Relaxed point defects in BaZn2Si2 (I4/mmm)

Each is one defect in a periodic cell, named by the atoms that it adds and removes. Nearby atoms may have rearranged, and its site needn't be the most stable one. Unless it was free, the lattice is the bulk crystal's, which may come from another functional.

One Ba vacancy (Ba9Si20Zn20), relaxed in r2SCAN:
49
Lattice="-8.9836 4.4918 0 -4.4918 -8.9836 0 -8.9836 -4.4918 10.1281" pbc="T T T"
Ba -8.999 -4.495 0.009
Ba -4.488 -4.508 0.001
Ba -8.987 0.016 -0.001
Si -6.713 -6.76 1.208
Si -11.249 -2.26 1.208
Si -6.733 -2.242 1.223
Si -2.219 -2.224 1.209
Si -6.756 2.272 1.209
Zn -6.604 -8.982 2.444
Zn -13.475 -6.601 2.449
Zn -11.382 -4.488 2.438
Zn -13.475 -2.385 2.45
Zn -8.983 -6.753 2.518
Zn -6.734 -4.51 2.523
Zn -4.47 -2.255 2.53
Zn -9.002 -2.231 2.525
Zn -11.227 0.004 2.523
Zn -6.731 0.022 2.529
Si -8.964 -8.993 3.843
Si -9.011 -4.494 3.806
Si -13.475 -0.025 3.843
Si -8.984 0.024 3.843
Si -13.483 -4.495 3.906
Ba -15.717 -6.736 5.064
Ba -11.227 -6.731 5.064
Ba -6.738 -6.738 5.064
Ba -11.232 -2.253 5.064
Ba -6.742 -2.248 5.064
Si -8.976 -4.489 6.222
Si -13.475 -9.008 6.286
Si -8.984 -8.959 6.285
Si -13.448 -4.49 6.322
Si -13.495 0.009 6.285
Zn -15.728 -9.005 7.599
Zn -11.232 -8.988 7.605
Zn -13.457 -6.753 7.604
Zn -17.988 -6.729 7.598
Zn -15.725 -4.474 7.605
Zn -13.476 -2.231 7.61
Zn -8.984 -6.598 7.678
Zn -11.077 -4.496 7.69
Zn -8.984 -2.382 7.679
Zn -15.855 -0.001 7.684
Si -15.702 -11.256 8.919
Si -20.24 -6.76 8.919
Si -15.726 -6.741 8.905
Si -11.21 -6.723 8.92
Si -15.746 -2.224 8.92
Ba -13.46 -4.489 10.119

One Zn vacancy (Ba10Si20Zn19), relaxed in r2SCAN:
49
Lattice="-8.9836 4.4918 0 -4.4918 -8.9836 0 -8.9836 -4.4918 10.1281" pbc="T T T"
Ba -4.492 -4.558 0.105
Ba -13.487 -4.428 0.102
Si -6.888 -6.741 1.235
Si -6.681 -2.252 1.212
Si -11.087 -2.245 1.226
Si -2.246 -2.25 1.223
Si -6.795 2.252 1.214
Zn -6.713 -8.958 2.529
Zn -9.072 -6.717 2.504
Zn -11.263 -4.464 2.53
Zn -6.713 -4.518 2.531
Zn -8.903 -2.266 2.497
Zn -11.256 -0.031 2.522
Zn -6.738 0.002 2.53
Zn -4.473 -2.161 2.558
Zn -9.005 2.162 2.558
Si -8.978 -8.923 3.85
Si -13.478 -4.639 3.828
Si -8.988 -4.488 3.831
Si -8.991 -0.061 3.843
Si -13.479 0.146 3.827
Ba -6.676 -6.727 4.954
Ba -11.298 -2.255 4.952
Ba -11.234 -6.754 5.095
Ba -15.72 -6.742 5.091
Ba -6.734 -2.229 5.093
Si -13.486 -9.011 6.286
Si -8.971 -8.958 6.292
Si -13.465 -4.528 6.266
Si -8.984 -4.48 6.267
Si -13.479 0.025 6.263
Zn -15.715 -9.02 7.594
Zn -11.25 -8.985 7.624
Zn -13.47 -6.777 7.623
Zn -17.967 -6.736 7.593
Zn -8.961 -6.692 7.592
Zn -15.707 -4.469 7.568
Zn -11.214 -4.475 7.593
Zn -9.027 -2.255 7.604
Zn -13.481 -2.246 7.551
Zn -15.745 -0.003 7.59
Si -15.764 -11.235 8.925
Si -15.712 -6.751 8.9
Si -20.205 -6.738 8.92
Si -11.226 -6.735 8.915
Si -15.732 -2.231 8.9
Ba -17.973 -8.982 10.097
Ba -17.95 -4.494 10.09
Ba -13.492 -4.492 10.095

One Si vacancy (Ba10Si19Zn20), relaxed in r2SCAN:
49
Lattice="-8.9836 4.4918 0 -4.4918 -8.9836 0 -8.9836 -4.4918 10.1281" pbc="T T T"
Ba -13.476 -4.491 0.074
Si -11.226 -2.257 1.229
Si -6.738 -2.252 1.224
Si -6.747 2.257 1.247
Si -6.714 -6.744 1.255
Si -2.228 -2.237 1.252
Zn -6.914 -8.982 2.427
Zn -11.108 -4.49 2.446
Zn -13.455 -2.098 2.439
Zn -8.973 2.106 2.446
Zn -8.986 -6.741 2.55
Zn -6.732 -4.475 2.545
Zn -8.965 -2.254 2.541
Zn -4.51 -2.233 2.536
Zn -6.745 -0.019 2.537
Zn -11.225 -0.003 2.555
Si -8.983 -8.98 3.863
Si -9.002 -4.494 3.855
Si -13.469 -0.011 3.863
Si -8.985 0.012 3.861
Ba -15.689 -6.696 5.051
Ba -11.267 -6.7 5.053
Ba -15.687 -2.274 5.05
Ba -11.254 -2.283 5.061
Ba -6.742 -2.249 5.085
Si -13.487 -8.978 6.303
Si -8.988 -8.967 6.303
Si -8.993 -4.5 6.295
Si -13.468 0.001 6.303
Si -13.484 -4.481 6.359
Zn -15.715 -8.989 7.588
Zn -11.231 -8.97 7.588
Zn -17.955 -6.74 7.58
Zn -13.466 -6.691 7.619
Zn -8.977 -6.719 7.607
Zn -15.696 -4.484 7.619
Zn -11.254 -4.495 7.642
Zn -13.471 -2.28 7.632
Zn -8.991 -2.267 7.608
Zn -15.739 -0.015 7.606
Si -15.697 -11.233 8.933
Si -20.213 -6.752 8.9
Si -15.721 -6.753 8.914
Si -11.201 -6.732 8.933
Si -15.735 -2.234 8.931
Ba -17.939 -8.995 10.075
Ba -13.458 -8.949 10.069
Ba -17.967 -4.526 10.07
Ba -13.502 -4.485 10.057
